Relaxed structures: Pm-3m KMgF3(110) on P42/mnm SnO2(100)

2 cells of KMgF3(110) on 3 of SnO2(100), with [1-10] along [01-1]; the film is strained by +4.2% and −0.6% in the plane and −1.0% along its normal. The learned potential PET-MAD placed the film on the substrate, for up to three pairs of terminations. DFT then relaxed up to 6 Å on each side of the interface, with the rest of the substrate held and the rest of the film rigid, and the same atoms of each slab alone.

The interface (42 F, 14 K, 14 Mg, 48 O and 24 Sn atoms), relaxed in r2SCAN+rVV10:
142
Lattice="3.2048 4.7519 0 -6.4097 4.7519 0 0 0 51.84" pbc="T T F"
O -0.001 1.725 6.704
O -3.206 6.477 6.704
O -0.001 6.477 6.704
Sn -1.603 2.321 7.739
Sn -4.808 7.073 7.739
Sn -1.603 7.073 7.739
O -3.205 3.425 8.598
O 0 3.425 8.598
O -3.205 8.177 8.598
O -4.809 5.725 9.256
O -1.604 5.725 9.256
O 1.601 5.725 9.256
Sn -0.001 0.005 10.14
Sn -3.206 4.757 10.14
Sn -0.001 4.757 10.14
O -4.809 3.822 11.048
O -1.604 3.822 11.048
O 1.601 3.822 11.048
O 0 1.451 11.6
O -3.205 6.203 11.6
O 0 6.203 11.6
Sn -1.602 2.376 12.512
Sn 1.602 2.376 12.512
Sn -1.602 7.128 12.512
O -3.205 3.299 13.436
O 0 3.3 13.436
O -3.205 8.052 13.436
O -4.807 5.676 13.965
O -1.602 5.676 13.965
O 1.602 5.676 13.965
Sn 0 0 14.888
Sn -3.205 4.752 14.888
Sn 0 4.752 14.888
O -4.807 3.828 15.812
O -1.602 3.828 15.812
O 1.602 3.828 15.812
O 0 1.452 16.341
O -3.205 6.204 16.341
O 0 6.204 16.341
Sn -1.602 2.376 17.264
Sn 1.602 2.376 17.264
Sn -1.602 7.128 17.264
O -3.205 3.299 18.188
O 0 3.3 18.188
O -3.205 8.052 18.188
O -4.807 5.676 18.717
O -1.602 5.676 18.717
O 1.602 5.676 18.717
Sn 0 0 19.64
Sn -3.205 4.752 19.64
Sn 0 4.752 19.64
O -1.604 3.819 20.547
O -4.812 3.841 20.559
O 1.609 3.818 20.558
O 0.001 1.429 21.099
O -3.192 6.203 21.114
O -0.012 6.205 21.092
Sn -1.616 2.365 22.005
Sn -4.798 7.104 22.006
Sn -1.598 7.177 22.02
O 0.013 3.298 22.846
O -3.204 3.384 22.878
O -3.222 8.069 22.986
O 1.593 5.703 23.488
O -1.562 5.8 23.497
O -4.829 5.755 23.571
Sn -0.017 4.675 24.285
Sn -3.181 4.788 24.396
Sn -3.22 9.476 24.485
O -1.591 3.852 25.161
O -4.742 4.017 25.484
O 1.472 4.041 25.486
F -2.823 6.225 25.912
F -0.32 1.379 25.971
F -0.023 6.238 26.995
Mg -1.694 7.462 27.098
Mg 1.661 5.094 27.257
K -4.786 6.372 27.432
K -1.613 3.85 27.558
F -3.245 8.601 27.568
F -3.969 3.87 28.594
F -0.877 1.564 28.701
F 0.729 3.943 28.655
F -2.334 6.226 28.657
Mg -0.011 2.718 30.096
Mg -3.214 5.084 30.054
F -4.815 6.281 30.074
K -0.032 6.289 30.052
K -3.195 8.642 30.102
F -1.618 3.894 30.171
F -4.032 3.901 31.446
F -0.798 1.521 31.475
F 0.806 3.902 31.462
F -2.424 6.28 31.461
K -1.611 3.901 32.856
Mg 1.593 5.089 32.856
K -4.816 6.277 32.856
F -0.009 6.277 32.856
Mg -1.611 7.465 32.856
F -3.214 8.653 32.856
F -0.81 1.525 34.239
F -4.015 3.901 34.239
F 0.792 3.901 34.239
F -2.412 6.277 34.239
Mg -0.009 2.713 35.621
F -1.611 3.901 35.621
Mg -3.214 5.089 35.621
F -4.816 6.277 35.621
K -0.009 6.277 35.621
K -3.214 8.653 35.621
F -0.81 1.525 37.004
F -4.015 3.901 37.004
F 0.792 3.901 37.004
F -2.412 6.277 37.004
K -1.611 3.901 38.387
Mg 1.593 5.089 38.387
K -4.816 6.277 38.387
F -0.009 6.277 38.387
Mg -1.611 7.465 38.387
F -3.214 8.653 38.387
F -0.81 1.525 39.769
F -4.015 3.901 39.769
F 0.792 3.901 39.769
F -2.412 6.277 39.769
K -0.037 6.246 41.135
K -3.242 8.622 41.135
Mg -0.012 2.702 41.174
F -1.601 3.909 41.165
Mg -3.217 5.078 41.174
F -4.806 6.285 41.165
F -0.866 1.442 42.42
F -4.071 3.818 42.42
F 0.717 3.794 42.698
F -2.488 6.17 42.698
Mg 1.63 5.123 43.848
Mg -1.575 7.499 43.848
F -0.137 6.084 43.945
F -3.342 8.46 43.945
K -1.646 3.724 44.145
K -4.851 6.1 44.145
F -0.795 1.48 45.134
F -4 3.856 45.134

The strained slab of Pm-3m KMgF3(110) alone (42 F, 14 K and 14 Mg atoms), relaxed in r2SCAN+rVV10:
70
Lattice="3.2048 4.7519 0 -6.4097 4.7519 0 0 0 33.6" pbc="T T F"
F -0.735 1.642 7.301
F -2.484 6.171 7.299
K -1.61 3.907 8.253
K -4.814 6.285 8.316
F -0.007 6.282 8.536
F -3.213 8.657 8.473
Mg 1.701 5.247 8.562
Mg -1.715 7.317 8.561
F 0.764 3.859 9.681
F -3.984 3.953 9.68
F -0.82 1.474 10.039
F -2.399 6.336 10.037
Mg 0.007 2.741 11.246
F -1.61 3.906 11.234
Mg -3.225 5.072 11.246
F -4.814 6.283 11.264
K -0.006 6.282 11.289
K -3.212 8.656 11.268
F -4.038 3.857 12.59
F 0.82 3.956 12.59
F -0.782 1.583 12.704
F -2.435 6.231 12.704
K -1.608 3.907 14.039
Mg 1.597 5.095 14.039
K -4.813 6.283 14.039
F -0.006 6.283 14.039
Mg -1.608 7.471 14.039
F -3.21 8.659 14.039
F -0.807 1.531 15.421
F -4.012 3.907 15.421
F 0.796 3.907 15.421
F -2.409 6.283 15.421
Mg -0.006 2.719 16.804
F -1.608 3.907 16.804
Mg -3.21 5.095 16.804
F -4.813 6.283 16.804
K -0.006 6.283 16.804
K -3.21 8.659 16.804
F -0.807 1.531 18.187
F -4.012 3.907 18.187
F 0.796 3.907 18.187
F -2.409 6.283 18.187
K -1.608 3.907 19.569
Mg 1.597 5.095 19.569
K -4.813 6.283 19.569
F -0.006 6.283 19.569
Mg -1.608 7.471 19.569
F -3.21 8.659 19.569
F -0.807 1.531 20.952
F -4.012 3.907 20.952
F 0.796 3.907 20.952
F -2.409 6.283 20.952
F -1.598 3.915 22.348
F -4.803 6.29 22.348
K -0.034 6.252 22.318
K -3.239 8.628 22.318
Mg -0.009 2.708 22.357
Mg -3.214 5.083 22.357
F -0.863 1.448 23.603
F -4.068 3.823 23.603
F 0.72 3.799 23.881
F -2.485 6.175 23.881
Mg 1.633 5.129 25.031
Mg -1.571 7.505 25.031
F -0.134 6.089 25.128
F -3.339 8.465 25.128
K -1.643 3.729 25.328
K -4.848 6.105 25.328
F -0.792 1.486 26.317
F -3.996 3.862 26.317
